Relaxed surfaces of MnMo2Ir9 (R-3m)

Miller indices refer to the conventional cell with roughly a = 5.5 Å, c = 19.7 Å. A slab's termination, or an adsorbate's site, needn't be the most stable one. Unless it was free, the lattice is the bulk crystal's, which may come from another functional.

A (0001) slab (18 Ir, 2 Mn and 4 Mo atoms, net moment 5.8 μB), relaxed in r2SCAN+rVV10 with the first 8 atoms held:
24
Lattice="5.4563 0 0 -2.7281 4.7253 0 0 0 25.5564" pbc="T T F"
Mn 0 0 11.674
Ir 2.728 0 11.674
Ir -1.364 2.363 11.674
Ir 1.364 2.363 11.674
Ir 1.368 0.79 13.883
Ir 4.089 0.79 13.883
Ir 2.728 3.146 13.883
Mo 0 3.15 13.909
Ir 2.728 0.05 7.316
Ir 1.408 2.337 7.316
Ir 4.049 2.337 7.316
Mo 0 0 7.375
Mo 2.728 1.575 9.414
Ir 0 1.596 9.462
Ir -1.346 3.927 9.462
Ir 1.346 3.927 9.462
Ir 2.728 0.018 16.039
Ir 1.38 2.354 16.039
Ir 4.076 2.354 16.039
Mo 0 0 16.106
Ir 1.333 0.769 18.209
Ir 4.124 0.769 18.209
Ir 2.728 3.186 18.209
Mn 0 3.15 18.301

A (01-12) slab (27 Ir, 3 Mn and 6 Mo atoms, net moment 9.8 μB), relaxed in r2SCAN+rVV10 with the first 12 atoms held:
36
Lattice="5.4563 0 0 0 7.3066 0 0 0 25.7317" pbc="T T F"
Ir 1.36 2.936 11.554
Ir 4.096 2.936 11.554
Ir 0 5.269 11.793
Mn 2.728 5.269 11.793
Ir 1.36 0.296 12.033
Ir 4.096 0.296 12.033
Ir 0 1.92 13.68
Mo 2.728 1.895 13.672
Ir 1.364 4.251 13.925
Ir 4.092 4.251 13.925
Mo 0 6.607 14.178
Ir 2.728 6.582 14.171
Ir 1.319 5.008 7.389
Ir 4.138 5.008 7.389
Mn 0 0.016 7.516
Ir 2.728 7.277 7.631
Ir 1.373 2.295 7.779
Ir 4.083 2.295 7.779
Mo 0 3.897 9.339
Ir 2.728 3.955 9.41
Ir 1.368 6.274 9.698
Ir 4.089 6.274 9.698
Mo 2.728 1.358 9.847
Ir 0 1.299 9.935
Ir 1.367 0.888 15.807
Ir 4.09 0.888 15.807
Mn 0 3.22 16.047
Ir 2.728 3.249 16.081
Ir 1.363 5.575 16.329
Ir 4.093 5.575 16.329
Ir 2.728 7.22 17.911
Mo 0 7.104 17.977
Ir 1.349 2.24 18.113
Ir 4.108 2.24 18.113
Ir 0 4.493 18.351
Mo 2.728 4.572 18.369

A (02-21) slab (45 Ir, 5 Mn and 10 Mo atoms, net moment 15 μB), relaxed in r2SCAN+rVV10:
60
Lattice="5.4563 0 0 -2.7281 13.2791 0 0 0 25.0079" pbc="T T F"
Ir 1.395 2.267 7.378
Ir 4.061 2.267 7.377
Ir 0 8.858 7.39
Mo 2.728 8.979 7.392
Mn 2.728 13.236 7.808
Ir 2.728 0.001 7.892
Ir 1.38 6.624 7.921
Ir 4.076 6.623 7.922
Mo 0 4.275 8.297
Ir 2.728 4.389 8.29
Ir -1.348 10.976 8.316
Ir 1.348 10.976 8.316
Mo 2.728 2.028 9.577
Ir 0 1.991 9.684
Ir -1.358 8.639 9.651
Ir 1.358 8.639 9.651
Mn 2.728 6.342 10.158
Ir 0 6.367 10.2
Ir -1.36 12.981 10.194
Ir 1.36 12.981 10.194
Mo 2.728 10.701 10.604
Ir 1.361 4.078 10.658
Ir 4.096 4.078 10.658
Ir 0 10.696 10.685
Ir 1.368 1.726 11.985
Ir 4.089 1.725 11.985
Mo 0 8.387 12.013
Ir 2.728 8.375 11.995
Ir 1.364 6.079 12.504
Ir 4.092 6.079 12.504
Mn 0 12.719 12.504
Ir 2.728 12.719 12.504
Ir 0 3.783 13.013
Mo 2.728 3.771 12.995
Ir -1.36 10.433 13.022
Ir 1.36 10.432 13.022
Ir 2.728 1.462 14.323
Ir 1.368 8.08 14.35
Mo 0 1.457 14.404
Ir -1.367 8.08 14.35
Mn 0 5.816 14.85
Ir 2.728 5.791 14.808
Ir -1.36 12.457 14.814
Ir 1.36 12.457 14.814
Ir 2.728 10.167 15.324
Ir 1.37 3.519 15.357
Ir 4.086 3.519 15.357
Mo 0 10.13 15.431
Ir 1.38 1.182 16.692
Ir 4.076 1.182 16.692
Ir 0 7.77 16.718
Mo 2.728 7.883 16.71
Ir 1.348 5.535 17.087
Ir 4.109 5.535 17.086
Ir 0 12.157 17.116
Mn 2.728 12.202 17.2
Mo 0 3.179 17.616
Ir 2.728 3.3 17.618
Ir -1.333 9.891 17.63
Ir 1.333 9.891 17.63

A (10-11) slab (54 Ir, 6 Mn and 12 Mo atoms, net moment 19.6 μB), relaxed in r2SCAN+rVV10:
72
Lattice="5.4563 0 0 0 13.5564 0 0 0 28.3677" pbc="T T F"
Ir 1.372 13.019 7.502
Ir 4.085 13.019 7.502
Ir 1.377 1.962 8.361
Ir 4.079 1.962 8.361
Ir 1.335 8.801 8.392
Ir 4.121 8.801 8.392
Ir 0 11.078 8.507
Mo 0 4.157 8.636
Ir 2.728 4.175 8.636
Mo 2.728 11.035 8.584
Mn 2.728 6.747 9.473
Ir 0 6.753 9.522
Mn 0 0.006 9.654
Ir 2.728 13.551 9.678
Mo 0 9.339 10.523
Ir 0 2.532 10.631
Mo 2.728 2.539 10.565
Ir 2.728 9.281 10.644
Ir 1.355 4.835 10.84
Ir 4.101 4.835 10.84
Ir 1.365 11.589 10.884
Ir 4.091 11.589 10.884
Ir 1.356 0.555 11.923
Ir 4.101 0.555 11.923
Ir 1.364 7.314 11.857
Ir 4.092 7.314 11.857
Ir 1.359 3.07 12.911
Ir 4.098 3.07 12.911
Ir 1.359 9.834 12.898
Ir 4.097 9.834 12.898
Ir 2.728 12.138 13.149
Mo 2.728 5.348 13.163
Ir 0 5.357 13.163
Mo 0 12.119 13.193
Ir 2.728 7.861 14.136
Ir 0 1.114 14.231
Mn 2.728 1.106 14.211
Mn 0 7.869 14.156
Mo 0 3.626 15.204
Ir 2.728 3.618 15.205
Ir 0 10.393 15.219
Mo 2.728 10.412 15.175
Ir 1.37 5.904 15.457
Ir 4.087 5.904 15.457
Ir 1.369 12.696 15.47
Ir 4.088 12.696 15.47
Ir 1.372 8.419 16.445
Ir 4.084 8.419 16.445
Ir 1.364 1.661 16.511
Ir 4.092 1.661 16.511
Ir 1.373 4.139 17.528
Ir 4.083 4.139 17.528
Ir 1.363 10.942 17.483
Ir 4.093 10.942 17.483
Ir 2.728 6.443 17.737
Ir 0 13.249 17.724
Mo 0 6.436 17.803
Mo 2.728 13.192 17.844
Ir 0 8.98 18.69
Mn 2.728 8.968 18.714
Ir 2.728 2.221 18.845
Mn 0 2.227 18.895
Ir 0 4.8 19.732
Mo 2.728 4.818 19.732
Mo 0 11.496 19.784
Ir 2.728 11.452 19.86
Ir 1.393 0.174 19.976
Ir 4.063 0.174 19.976
Ir 1.351 7.013 20.007
Ir 4.106 7.013 20.007
Ir 1.356 9.512 20.865
Ir 4.1 9.512 20.865
